Relaxed surfaces of Mg4Rh6PtAs6 (Im-3m)

Miller indices refer to the conventional cell with roughly a = 8.1 Å. A slab's termination, or an adsorbate's site, needn't be the most stable one. Unless it was free, the lattice is the bulk crystal's, which may come from another functional.

A (111) slab (48 As, 32 Mg, 8 Pt and 48 Rh atoms), relaxed in RPBE with the first 95 atoms held:
136
Lattice="11.6709 0 0 0 20.2146 0 0 0 23.8693" pbc="T T F"
Pt 0 20.208 6.587
As 1.942 5.639 6.747
As 9.729 5.639 6.747
As 0 8.993 6.743
As 3.908 15.712 6.748
As 7.763 15.712 6.748
As 5.835 19.059 6.752
Mg 5.835 3.379 6.855
Mg 0 13.466 6.863
Rh 4.431 0.792 7.237
Rh 7.24 0.792 7.237
Mg 0 3.387 7.233
Rh 2.916 3.453 7.243
Rh 8.755 3.453 7.243
Rh 4.331 5.903 7.243
Rh 7.34 5.903 7.243
Mg 2.873 8.404 7.247
Mg 8.798 8.404 7.247
Rh 1.426 10.916 7.249
Rh 10.245 10.916 7.249
Rh 2.943 13.513 7.244
Mg 5.835 13.513 7.248
Rh 8.728 13.513 7.244
Rh 1.529 15.961 7.244
Rh 10.141 15.961 7.244
Mg 2.914 18.527 7.231
Mg 8.757 18.527 7.231
As 1.989 1.158 7.292
As 9.682 1.158 7.292
As 5.835 7.932 7.317
As 3.943 11.193 7.312
As 7.728 11.193 7.312
As 0 17.906 7.287
Pt 0 6.748 8.276
Pt 5.835 16.835 8.276
As 3.975 2.295 9.166
As 7.696 2.295 9.166
As 5.835 5.517 9.166
As 1.86 12.403 9.166
As 9.811 12.403 9.166
As 0 15.624 9.166
Mg 0 0 9.493
Rh 2.918 0 9.493
Mg 5.835 0 9.493
Rh 8.753 0 9.493
Rh 1.459 2.527 9.493
Rh 10.212 2.527 9.493
Mg 2.918 5.054 9.493
Mg 8.753 5.054 9.493
Rh 4.377 7.58 9.493
Rh 7.294 7.58 9.493
Mg 0 10.107 9.493
Rh 2.918 10.107 9.493
Mg 5.835 10.107 9.493
Rh 8.753 10.107 9.493
Rh 4.377 12.634 9.493
Rh 7.294 12.634 9.493
Mg 2.918 15.161 9.493
Mg 8.753 15.161 9.493
Rh 1.459 17.688 9.493
Rh 10.212 17.688 9.493
As 0 4.59 9.821
As 1.86 7.812 9.821
As 9.811 7.812 9.821
As 5.835 14.698 9.821
As 3.975 17.919 9.821
As 7.696 17.919 9.821
Pt 5.835 3.369 10.685
Pt 0 13.476 10.685
As 0 2.148 11.548
As 3.975 9.033 11.548
As 7.696 9.033 11.548
As 5.835 12.255 11.548
As 1.86 19.141 11.548
As 9.811 19.141 11.548
Mg 2.918 1.685 11.876
Mg 8.753 1.685 11.876
Rh 1.459 4.211 11.876
Rh 10.212 4.211 11.876
Mg 0 6.738 11.876
Rh 2.918 6.738 11.876
Mg 5.835 6.738 11.876
Rh 8.753 6.738 11.876
Rh 1.459 9.265 11.876
Rh 10.212 9.265 11.876
Mg 2.918 11.792 11.876
Mg 8.753 11.792 11.876
Rh 4.377 14.319 11.876
Rh 7.294 14.319 11.876
Mg 0 16.846 11.876
Rh 2.918 16.846 11.876
Mg 5.835 16.846 11.876
Rh 8.753 16.846 11.876
Rh 4.377 19.372 11.876
Rh 7.294 19.372 11.876
As 5.835 1.236 12.188
As 3.964 4.444 12.218
As 7.707 4.444 12.218
As 0 11.314 12.23
As 1.849 14.548 12.199
As 9.822 14.548 12.199
Pt 0 0.009 13.094
Pt 5.835 10.099 13.093
Rh 4.31 0.891 14.116
Rh 7.361 0.891 14.116
Mg 0 3.329 14.123
Rh 2.886 3.333 14.133
Rh 8.785 3.333 14.133
As 1.888 5.655 14.06
As 9.782 5.655 14.06
Rh 4.407 5.933 14.125
Rh 7.264 5.933 14.125
Mg 2.966 8.442 14.123
Mg 8.705 8.442 14.123
As 0 8.906 14.057
Rh 1.509 10.934 14.137
Rh 10.162 10.934 14.137
Rh 2.915 13.392 14.121
Rh 8.756 13.392 14.121
Mg 5.835 13.458 14.134
As 3.846 15.687 14.073
As 7.825 15.687 14.073
Rh 1.402 16.051 14.129
Rh 10.268 16.051 14.129
Mg 2.922 18.533 14.137
Mg 8.749 18.533 14.137
As 5.835 19.157 14.074
Mg 5.835 3.383 14.507
Mg 0 13.463 14.519
As 1.929 1.129 14.623
As 9.741 1.129 14.623
As 5.835 7.857 14.628
As 3.897 11.209 14.625
As 7.774 11.209 14.625
As 0 17.999 14.619
Pt 5.835 16.854 14.78

A (111) slab with H added as an adsorbate (48 As, 1 H, 32 Mg, 8 Pt and 48 Rh atoms), relaxed in RPBE with the first 95 atoms held:
137
Lattice="11.6709 0 0 0 20.2146 0 0 0 23.8693" pbc="T T F"
Pt 0 20.208 6.587
As 1.942 5.639 6.747
As 9.729 5.639 6.747
As 0 8.993 6.743
As 3.908 15.712 6.748
As 7.763 15.712 6.748
As 5.835 19.059 6.752
Mg 5.835 3.379 6.855
Mg 0 13.466 6.863
Rh 4.431 0.792 7.237
Rh 7.24 0.792 7.237
Mg 0 3.387 7.233
Rh 2.916 3.453 7.243
Rh 8.755 3.453 7.243
Rh 4.331 5.903 7.243
Rh 7.34 5.903 7.243
Mg 2.873 8.404 7.247
Mg 8.798 8.404 7.247
Rh 1.426 10.916 7.249
Rh 10.245 10.916 7.249
Rh 2.943 13.513 7.244
Mg 5.835 13.513 7.248
Rh 8.728 13.513 7.244
Rh 1.529 15.961 7.244
Rh 10.141 15.961 7.244
Mg 2.914 18.527 7.231
Mg 8.757 18.527 7.231
As 1.989 1.158 7.292
As 9.682 1.158 7.292
As 5.835 7.932 7.317
As 3.943 11.193 7.312
As 7.728 11.193 7.312
As 0 17.906 7.287
Pt 0 6.748 8.276
Pt 5.835 16.835 8.276
As 3.975 2.295 9.166
As 7.696 2.295 9.166
As 5.835 5.517 9.166
As 1.86 12.403 9.166
As 9.811 12.403 9.166
As 0 15.624 9.166
Mg 0 0 9.493
Rh 2.918 0 9.493
Mg 5.835 0 9.493
Rh 8.753 0 9.493
Rh 1.459 2.527 9.493
Rh 10.212 2.527 9.493
Mg 2.918 5.054 9.493
Mg 8.753 5.054 9.493
Rh 4.377 7.58 9.493
Rh 7.294 7.58 9.493
Mg 0 10.107 9.493
Rh 2.918 10.107 9.493
Mg 5.835 10.107 9.493
Rh 8.753 10.107 9.493
Rh 4.377 12.634 9.493
Rh 7.294 12.634 9.493
Mg 2.918 15.161 9.493
Mg 8.753 15.161 9.493
Rh 1.459 17.688 9.493
Rh 10.212 17.688 9.493
As 0 4.59 9.821
As 1.86 7.812 9.821
As 9.811 7.812 9.821
As 5.835 14.698 9.821
As 3.975 17.919 9.821
As 7.696 17.919 9.821
Pt 5.835 3.369 10.685
Pt 0 13.476 10.685
As 0 2.148 11.548
As 3.975 9.033 11.548
As 7.696 9.033 11.548
As 5.835 12.255 11.548
As 1.86 19.141 11.548
As 9.811 19.141 11.548
Mg 2.918 1.685 11.876
Mg 8.753 1.685 11.876
Rh 1.459 4.211 11.876
Rh 10.212 4.211 11.876
Mg 0 6.738 11.876
Rh 2.918 6.738 11.876
Mg 5.835 6.738 11.876
Rh 8.753 6.738 11.876
Rh 1.459 9.265 11.876
Rh 10.212 9.265 11.876
Mg 2.918 11.792 11.876
Mg 8.753 11.792 11.876
Rh 4.377 14.319 11.876
Rh 7.294 14.319 11.876
Mg 0 16.846 11.876
Rh 2.918 16.846 11.876
Mg 5.835 16.846 11.876
Rh 8.753 16.846 11.876
Rh 4.377 19.372 11.876
Rh 7.294 19.372 11.876
As 5.835 1.228 12.183
As 3.95 4.458 12.21
As 7.721 4.458 12.21
As 0 11.317 12.226
As 1.848 14.549 12.198
As 9.823 14.549 12.198
Pt 0 0.013 13.093
Pt 5.835 10.108 13.074
Rh 4.309 0.877 14.118
Rh 7.362 0.877 14.118
Mg 0 3.311 14.116
Rh 2.886 3.334 14.139
Rh 8.785 3.334 14.139
As 1.903 5.647 14.056
As 9.768 5.647 14.056
Mg 2.966 8.455 14.12
Mg 8.705 8.455 14.12
As 0 8.904 14.064
Rh 1.507 10.934 14.136
Rh 10.164 10.934 14.136
Rh 2.91 13.393 14.121
Rh 8.761 13.393 14.121
Mg 5.835 13.461 14.135
As 3.845 15.685 14.071
As 7.826 15.685 14.071
Rh 1.402 16.049 14.128
Rh 10.269 16.049 14.128
Mg 2.919 18.528 14.137
Mg 8.752 18.528 14.137
As 5.835 19.146 14.073
Rh 4.42 5.937 14.165
Rh 7.251 5.937 14.165
Mg 5.835 3.254 14.486
Mg 0 13.462 14.519
As 1.936 1.128 14.629
As 9.735 1.128 14.629
As 5.835 7.945 14.648
As 3.897 11.214 14.622
As 7.773 11.214 14.622
As 0 18.001 14.615
Pt 5.835 16.845 14.785
H 5.835 5.243 15.023

A (111) slab with H added as an adsorbate (48 As, 1 H, 32 Mg, 8 Pt and 48 Rh atoms), relaxed in RPBE with the first 95 atoms held:
137
Lattice="11.6709 0 0 0 20.2146 0 0 0 23.8693" pbc="T T F"
Pt 0 20.208 6.587
As 1.942 5.639 6.747
As 9.729 5.639 6.747
As 0 8.993 6.743
As 3.908 15.712 6.748
As 7.763 15.712 6.748
As 5.835 19.059 6.752
Mg 5.835 3.379 6.855
Mg 0 13.466 6.863
Rh 4.431 0.792 7.237
Rh 7.24 0.792 7.237
Mg 0 3.387 7.233
Rh 2.916 3.453 7.243
Rh 8.755 3.453 7.243
Rh 4.331 5.903 7.243
Rh 7.34 5.903 7.243
Mg 2.873 8.404 7.247
Mg 8.798 8.404 7.247
Rh 1.426 10.916 7.249
Rh 10.245 10.916 7.249
Rh 2.943 13.513 7.244
Mg 5.835 13.513 7.248
Rh 8.728 13.513 7.244
Rh 1.529 15.961 7.244
Rh 10.141 15.961 7.244
Mg 2.914 18.527 7.231
Mg 8.757 18.527 7.231
As 1.989 1.158 7.292
As 9.682 1.158 7.292
As 5.835 7.932 7.317
As 3.943 11.193 7.312
As 7.728 11.193 7.312
As 0 17.906 7.287
Pt 0 6.748 8.276
Pt 5.835 16.835 8.276
As 3.975 2.295 9.166
As 7.696 2.295 9.166
As 5.835 5.517 9.166
As 1.86 12.403 9.166
As 9.811 12.403 9.166
As 0 15.624 9.166
Mg 0 0 9.493
Rh 2.918 0 9.493
Mg 5.835 0 9.493
Rh 8.753 0 9.493
Rh 1.459 2.527 9.493
Rh 10.212 2.527 9.493
Mg 2.918 5.054 9.493
Mg 8.753 5.054 9.493
Rh 4.377 7.58 9.493
Rh 7.294 7.58 9.493
Mg 0 10.107 9.493
Rh 2.918 10.107 9.493
Mg 5.835 10.107 9.493
Rh 8.753 10.107 9.493
Rh 4.377 12.634 9.493
Rh 7.294 12.634 9.493
Mg 2.918 15.161 9.493
Mg 8.753 15.161 9.493
Rh 1.459 17.688 9.493
Rh 10.212 17.688 9.493
As 0 4.59 9.821
As 1.86 7.812 9.821
As 9.811 7.812 9.821
As 5.835 14.698 9.821
As 3.975 17.919 9.821
As 7.696 17.919 9.821
Pt 5.835 3.369 10.685
Pt 0 13.476 10.685
As 0 2.148 11.548
As 3.975 9.033 11.548
As 7.696 9.033 11.548
As 5.835 12.255 11.548
As 1.86 19.141 11.548
As 9.811 19.141 11.548
Mg 2.918 1.685 11.876
Mg 8.753 1.685 11.876
Rh 1.459 4.211 11.876
Rh 10.212 4.211 11.876
Mg 0 6.738 11.876
Rh 2.918 6.738 11.876
Mg 5.835 6.738 11.876
Rh 8.753 6.738 11.876
Rh 1.459 9.265 11.876
Rh 10.212 9.265 11.876
Mg 2.918 11.792 11.876
Mg 8.753 11.792 11.876
Rh 4.377 14.319 11.876
Rh 7.294 14.319 11.876
Mg 0 16.846 11.876
Rh 2.918 16.846 11.876
Mg 5.835 16.846 11.876
Rh 8.753 16.846 11.876
Rh 4.377 19.372 11.876
Rh 7.294 19.372 11.876
As 5.835 1.235 12.19
As 3.964 4.441 12.216
As 7.707 4.441 12.216
As 0 11.281 12.229
As 1.852 14.543 12.204
As 9.819 14.543 12.204
Pt 0 0.009 13.095
Pt 5.835 10.089 13.082
As 0 8.809 14.029
Rh 4.312 0.885 14.117
Rh 7.359 0.885 14.117
Mg 0 3.316 14.123
Rh 2.89 3.326 14.132
Rh 8.781 3.326 14.132
As 1.89 5.639 14.065
As 9.781 5.639 14.065
Rh 4.407 5.925 14.124
Rh 7.264 5.925 14.124
Mg 2.966 8.423 14.128
Mg 8.705 8.423 14.128
Rh 2.924 13.379 14.13
Rh 8.747 13.379 14.13
Mg 5.835 13.459 14.13
As 3.84 15.68 14.081
As 7.831 15.68 14.081
Rh 1.401 16.049 14.129
Rh 10.269 16.049 14.129
Mg 2.925 18.53 14.137
Mg 8.746 18.53 14.137
As 5.835 19.148 14.071
Rh 1.441 10.908 14.232
Rh 10.23 10.908 14.232
Mg 5.835 3.376 14.51
Mg 0 13.529 14.54
As 1.931 1.123 14.626
As 9.74 1.123 14.626
As 5.835 7.851 14.626
As 3.871 11.19 14.594
As 7.8 11.19 14.594
As 0 17.999 14.614
Pt 5.835 16.846 14.775
H 0 11.44 15.173

A (111) slab with H added as an adsorbate (48 As, 1 H, 32 Mg, 8 Pt and 48 Rh atoms), relaxed in RPBE with the first 95 atoms held:
137
Lattice="11.6709 0 0 0 20.2146 0 0 0 23.8693" pbc="T T F"
Pt 0 20.208 6.587
As 1.942 5.639 6.747
As 9.729 5.639 6.747
As 0 8.993 6.743
As 3.908 15.712 6.748
As 7.763 15.712 6.748
As 5.835 19.059 6.752
Mg 5.835 3.379 6.855
Mg 0 13.466 6.863
Rh 4.431 0.792 7.237
Rh 7.24 0.792 7.237
Mg 0 3.387 7.233
Rh 2.916 3.453 7.243
Rh 8.755 3.453 7.243
Rh 4.331 5.903 7.243
Rh 7.34 5.903 7.243
Mg 2.873 8.404 7.247
Mg 8.798 8.404 7.247
Rh 1.426 10.916 7.249
Rh 10.245 10.916 7.249
Rh 2.943 13.513 7.244
Mg 5.835 13.513 7.248
Rh 8.728 13.513 7.244
Rh 1.529 15.961 7.244
Rh 10.141 15.961 7.244
Mg 2.914 18.527 7.231
Mg 8.757 18.527 7.231
As 1.989 1.158 7.292
As 9.682 1.158 7.292
As 5.835 7.932 7.317
As 3.943 11.193 7.312
As 7.728 11.193 7.312
As 0 17.906 7.287
Pt 0 6.748 8.276
Pt 5.835 16.835 8.276
As 3.975 2.295 9.166
As 7.696 2.295 9.166
As 5.835 5.517 9.166
As 1.86 12.403 9.166
As 9.811 12.403 9.166
As 0 15.624 9.166
Mg 0 0 9.493
Rh 2.918 0 9.493
Mg 5.835 0 9.493
Rh 8.753 0 9.493
Rh 1.459 2.527 9.493
Rh 10.212 2.527 9.493
Mg 2.918 5.054 9.493
Mg 8.753 5.054 9.493
Rh 4.377 7.58 9.493
Rh 7.294 7.58 9.493
Mg 0 10.107 9.493
Rh 2.918 10.107 9.493
Mg 5.835 10.107 9.493
Rh 8.753 10.107 9.493
Rh 4.377 12.634 9.493
Rh 7.294 12.634 9.493
Mg 2.918 15.161 9.493
Mg 8.753 15.161 9.493
Rh 1.459 17.688 9.493
Rh 10.212 17.688 9.493
As 0 4.59 9.821
As 1.86 7.812 9.821
As 9.811 7.812 9.821
As 5.835 14.698 9.821
As 3.975 17.919 9.821
As 7.696 17.919 9.821
Pt 5.835 3.369 10.685
Pt 0 13.476 10.685
As 0 2.148 11.548
As 3.975 9.033 11.548
As 7.696 9.033 11.548
As 5.835 12.255 11.548
As 1.86 19.141 11.548
As 9.811 19.141 11.548
Mg 2.918 1.685 11.876
Mg 8.753 1.685 11.876
Rh 1.459 4.211 11.876
Rh 10.212 4.211 11.876
Mg 0 6.738 11.876
Rh 2.918 6.738 11.876
Mg 5.835 6.738 11.876
Rh 8.753 6.738 11.876
Rh 1.459 9.265 11.876
Rh 10.212 9.265 11.876
Mg 2.918 11.792 11.876
Mg 8.753 11.792 11.876
Rh 4.377 14.319 11.876
Rh 7.294 14.319 11.876
Mg 0 16.846 11.876
Rh 2.918 16.846 11.876
Mg 5.835 16.846 11.876
Rh 8.753 16.846 11.876
Rh 4.377 19.372 11.876
Rh 7.294 19.372 11.876
As 5.835 1.205 12.175
As 3.96 4.442 12.219
As 7.711 4.442 12.219
As 0 11.314 12.233
As 1.847 14.547 12.195
As 9.824 14.547 12.195
Pt 0 0.002 13.084
Pt 5.835 10.099 13.093
As 5.835 19.062 14.021
Mg 0 3.32 14.12
Rh 2.88 3.326 14.141
Rh 8.791 3.326 14.141
As 1.894 5.648 14.07
As 9.776 5.648 14.07
Rh 4.407 5.933 14.126
Rh 7.264 5.933 14.126
Mg 2.965 8.443 14.124
Mg 8.706 8.443 14.124
As 0 8.9 14.058
Rh 1.507 10.927 14.142
Rh 10.164 10.927 14.142
Rh 2.905 13.384 14.117
Rh 8.766 13.384 14.117
Mg 5.835 13.474 14.141
As 3.831 15.672 14.078
As 7.84 15.672 14.078
Rh 1.398 16.046 14.127
Rh 10.272 16.046 14.127
Mg 2.906 18.523 14.135
Mg 8.765 18.523 14.135
Rh 4.386 0.878 14.203
Rh 7.285 0.878 14.203
Mg 5.835 3.475 14.518
Mg 0 13.456 14.522
As 1.957 1.116 14.6
As 9.713 1.116 14.6
As 5.835 7.856 14.627
As 3.899 11.208 14.626
As 7.772 11.208 14.626
As 0 18 14.622
Pt 5.835 16.779 14.803
H 5.835 1.449 15.122

A (111) slab with H added as an adsorbate (48 As, 1 H, 32 Mg, 8 Pt and 48 Rh atoms), relaxed in RPBE with the first 95 atoms held:
137
Lattice="11.6709 0 0 0 20.2146 0 0 0 23.8693" pbc="T T F"
Pt 0 20.208 6.587
As 1.942 5.639 6.747
As 9.729 5.639 6.747
As 0 8.993 6.743
As 3.908 15.712 6.748
As 7.763 15.712 6.748
As 5.835 19.059 6.752
Mg 5.835 3.379 6.855
Mg 0 13.466 6.863
Rh 4.431 0.792 7.237
Rh 7.24 0.792 7.237
Mg 0 3.387 7.233
Rh 2.916 3.453 7.243
Rh 8.755 3.453 7.243
Rh 4.331 5.903 7.243
Rh 7.34 5.903 7.243
Mg 2.873 8.404 7.247
Mg 8.798 8.404 7.247
Rh 1.426 10.916 7.249
Rh 10.245 10.916 7.249
Rh 2.943 13.513 7.244
Mg 5.835 13.513 7.248
Rh 8.728 13.513 7.244
Rh 1.529 15.961 7.244
Rh 10.141 15.961 7.244
Mg 2.914 18.527 7.231
Mg 8.757 18.527 7.231
As 1.989 1.158 7.292
As 9.682 1.158 7.292
As 5.835 7.932 7.317
As 3.943 11.193 7.312
As 7.728 11.193 7.312
As 0 17.906 7.287
Pt 0 6.748 8.276
Pt 5.835 16.835 8.276
As 3.975 2.295 9.166
As 7.696 2.295 9.166
As 5.835 5.517 9.166
As 1.86 12.403 9.166
As 9.811 12.403 9.166
As 0 15.624 9.166
Mg 0 0 9.493
Rh 2.918 0 9.493
Mg 5.835 0 9.493
Rh 8.753 0 9.493
Rh 1.459 2.527 9.493
Rh 10.212 2.527 9.493
Mg 2.918 5.054 9.493
Mg 8.753 5.054 9.493
Rh 4.377 7.58 9.493
Rh 7.294 7.58 9.493
Mg 0 10.107 9.493
Rh 2.918 10.107 9.493
Mg 5.835 10.107 9.493
Rh 8.753 10.107 9.493
Rh 4.377 12.634 9.493
Rh 7.294 12.634 9.493
Mg 2.918 15.161 9.493
Mg 8.753 15.161 9.493
Rh 1.459 17.688 9.493
Rh 10.212 17.688 9.493
As 0 4.59 9.821
As 1.86 7.812 9.821
As 9.811 7.812 9.821
As 5.835 14.698 9.821
As 3.975 17.919 9.821
As 7.696 17.919 9.821
Pt 5.835 3.369 10.685
Pt 0 13.476 10.685
As 0 2.148 11.548
As 3.975 9.033 11.548
As 7.696 9.033 11.548
As 5.835 12.255 11.548
As 1.86 19.141 11.548
As 9.811 19.141 11.548
Mg 2.918 1.685 11.876
Mg 8.753 1.685 11.876
Rh 1.459 4.211 11.876
Rh 10.212 4.211 11.876
Mg 0 6.738 11.876
Rh 2.918 6.738 11.876
Mg 5.835 6.738 11.876
Rh 8.753 6.738 11.876
Rh 1.459 9.265 11.876
Rh 10.212 9.265 11.876
Mg 2.918 11.792 11.876
Mg 8.753 11.792 11.876
Rh 4.377 14.319 11.876
Rh 7.294 14.319 11.876
Mg 0 16.846 11.876
Rh 2.918 16.846 11.876
Mg 5.835 16.846 11.876
Rh 8.753 16.846 11.876
Rh 4.377 19.372 11.876
Rh 7.294 19.372 11.876
As 5.847 1.248 12.18
As 3.965 4.441 12.216
As 7.71 4.446 12.22
As 11.667 11.317 12.225
As 1.835 14.534 12.183
As 9.805 14.56 12.242
Pt 0.016 0.006 13.101
Pt 5.829 10.098 13.099
As 3.832 15.579 14.037
As 7.659 15.797 14.031
As 5.951 19.196 14.039
Rh 4.355 0.891 14.109
Rh 7.409 0.944 14.106
Mg 0.023 3.332 14.126
Rh 2.896 3.319 14.13
Rh 8.808 3.366 14.142
As 1.894 5.646 14.064
As 9.793 5.68 14.058
Rh 4.413 5.929 14.123
Rh 7.27 5.941 14.128
Mg 2.943 8.422 14.123
Mg 8.691 8.459 14.124
As 11.628 8.919 14.066
Rh 1.485 10.911 14.143
Rh 10.138 10.972 14.127
Rh 2.876 13.331 14.107
Mg 5.812 13.365 14.131
Rh 1.377 16.008 14.11
Mg 8.866 18.613 14.134
Rh 8.671 13.464 14.166
Rh 10.182 16.093 14.172
Mg 3.053 18.457 14.213
Mg 5.844 3.393 14.511
Mg 11.625 13.474 14.518
As 1.975 1.098 14.615
As 9.786 1.169 14.641
As 5.834 7.855 14.632
As 3.875 11.163 14.64
As 7.769 11.234 14.631
As 0.033 17.971 14.612
Pt 5.593 16.976 14.981
H 4.416 17.657 15.896

A (111) slab with CH3 added as an adsorbate (48 As, 1 C, 3 H, 32 Mg, 8 Pt and 48 Rh atoms), relaxed in RPBE with the first 95 atoms held:
140
Lattice="11.6709 0 0 0 20.2146 0 0 0 23.8693" pbc="T T F"
Pt 0 20.208 6.587
As 1.942 5.639 6.747
As 9.729 5.639 6.747
As 0 8.993 6.743
As 3.908 15.712 6.748
As 7.763 15.712 6.748
As 5.835 19.059 6.752
Mg 5.835 3.379 6.855
Mg 0 13.466 6.863
Rh 4.431 0.792 7.237
Rh 7.24 0.792 7.237
Mg 0 3.387 7.233
Rh 2.916 3.453 7.243
Rh 8.755 3.453 7.243
Rh 4.331 5.903 7.243
Rh 7.34 5.903 7.243
Mg 2.873 8.404 7.247
Mg 8.798 8.404 7.247
Rh 1.426 10.916 7.249
Rh 10.245 10.916 7.249
Rh 2.943 13.513 7.244
Mg 5.835 13.513 7.248
Rh 8.728 13.513 7.244
Rh 1.529 15.961 7.244
Rh 10.141 15.961 7.244
Mg 2.914 18.527 7.231
Mg 8.757 18.527 7.231
As 1.989 1.158 7.292
As 9.682 1.158 7.292
As 5.835 7.932 7.317
As 3.943 11.193 7.312
As 7.728 11.193 7.312
As 0 17.906 7.287
Pt 0 6.748 8.276
Pt 5.835 16.835 8.276
As 3.975 2.295 9.166
As 7.696 2.295 9.166
As 5.835 5.517 9.166
As 1.86 12.403 9.166
As 9.811 12.403 9.166
As 0 15.624 9.166
Mg 0 0 9.493
Rh 2.918 0 9.493
Mg 5.835 0 9.493
Rh 8.753 0 9.493
Rh 1.459 2.527 9.493
Rh 10.212 2.527 9.493
Mg 2.918 5.054 9.493
Mg 8.753 5.054 9.493
Rh 4.377 7.58 9.493
Rh 7.294 7.58 9.493
Mg 0 10.107 9.493
Rh 2.918 10.107 9.493
Mg 5.835 10.107 9.493
Rh 8.753 10.107 9.493
Rh 4.377 12.634 9.493
Rh 7.294 12.634 9.493
Mg 2.918 15.161 9.493
Mg 8.753 15.161 9.493
Rh 1.459 17.688 9.493
Rh 10.212 17.688 9.493
As 0 4.59 9.821
As 1.86 7.812 9.821
As 9.811 7.812 9.821
As 5.835 14.698 9.821
As 3.975 17.919 9.821
As 7.696 17.919 9.821
Pt 5.835 3.369 10.685
Pt 0 13.476 10.685
As 0 2.148 11.548
As 3.975 9.033 11.548
As 7.696 9.033 11.548
As 5.835 12.255 11.548
As 1.86 19.141 11.548
As 9.811 19.141 11.548
Mg 2.918 1.685 11.876
Mg 8.753 1.685 11.876
Rh 1.459 4.211 11.876
Rh 10.212 4.211 11.876
Mg 0 6.738 11.876
Rh 2.918 6.738 11.876
Mg 5.835 6.738 11.876
Rh 8.753 6.738 11.876
Rh 1.459 9.265 11.876
Rh 10.212 9.265 11.876
Mg 2.918 11.792 11.876
Mg 8.753 11.792 11.876
Rh 4.377 14.319 11.876
Rh 7.294 14.319 11.876
Mg 0 16.846 11.876
Rh 2.918 16.846 11.876
Mg 5.835 16.846 11.876
Rh 8.753 16.846 11.876
Rh 4.377 19.372 11.876
Rh 7.294 19.372 11.876
As 5.836 1.236 12.193
As 3.965 4.446 12.218
As 7.707 4.446 12.215
As 0.027 11.305 12.24
As 1.842 14.546 12.198
As 9.824 14.543 12.2
Pt 11.67 0.006 13.095
Pt 5.826 10.098 13.075
As 11.659 8.859 14.023
Rh 4.311 0.883 14.119
Rh 7.359 0.881 14.121
Rh 2.886 3.329 14.131
Rh 8.777 3.326 14.13
Mg 11.669 3.319 14.121
As 9.773 5.643 14.065
As 1.889 5.651 14.059
Rh 4.401 5.929 14.131
Rh 7.255 5.929 14.123
Mg 8.685 8.434 14.123
Mg 2.964 8.475 14.121
Rh 10.146 10.9 14.137
Rh 2.932 13.361 14.099
Mg 5.842 13.449 14.139
Rh 8.759 13.384 14.115
As 3.837 15.67 14.067
As 7.826 15.679 14.076
Rh 1.401 16.036 14.127
Rh 10.27 16.04 14.129
Mg 2.923 18.526 14.137
Mg 8.755 18.527 14.135
As 5.835 19.141 14.066
Rh 1.406 10.958 14.279
Mg 5.833 3.377 14.509
Mg 11.655 13.443 14.53
As 1.93 1.124 14.624
As 9.74 1.123 14.625
As 5.825 7.86 14.623
As 3.945 11.208 14.642
As 7.767 11.207 14.619
As 0.001 17.991 14.618
Pt 5.823 16.837 14.775
C 1.002 11.634 16.308
H 0.015 11.275 16.636
H 1.089 12.703 16.583
H 1.783 11.122 16.89
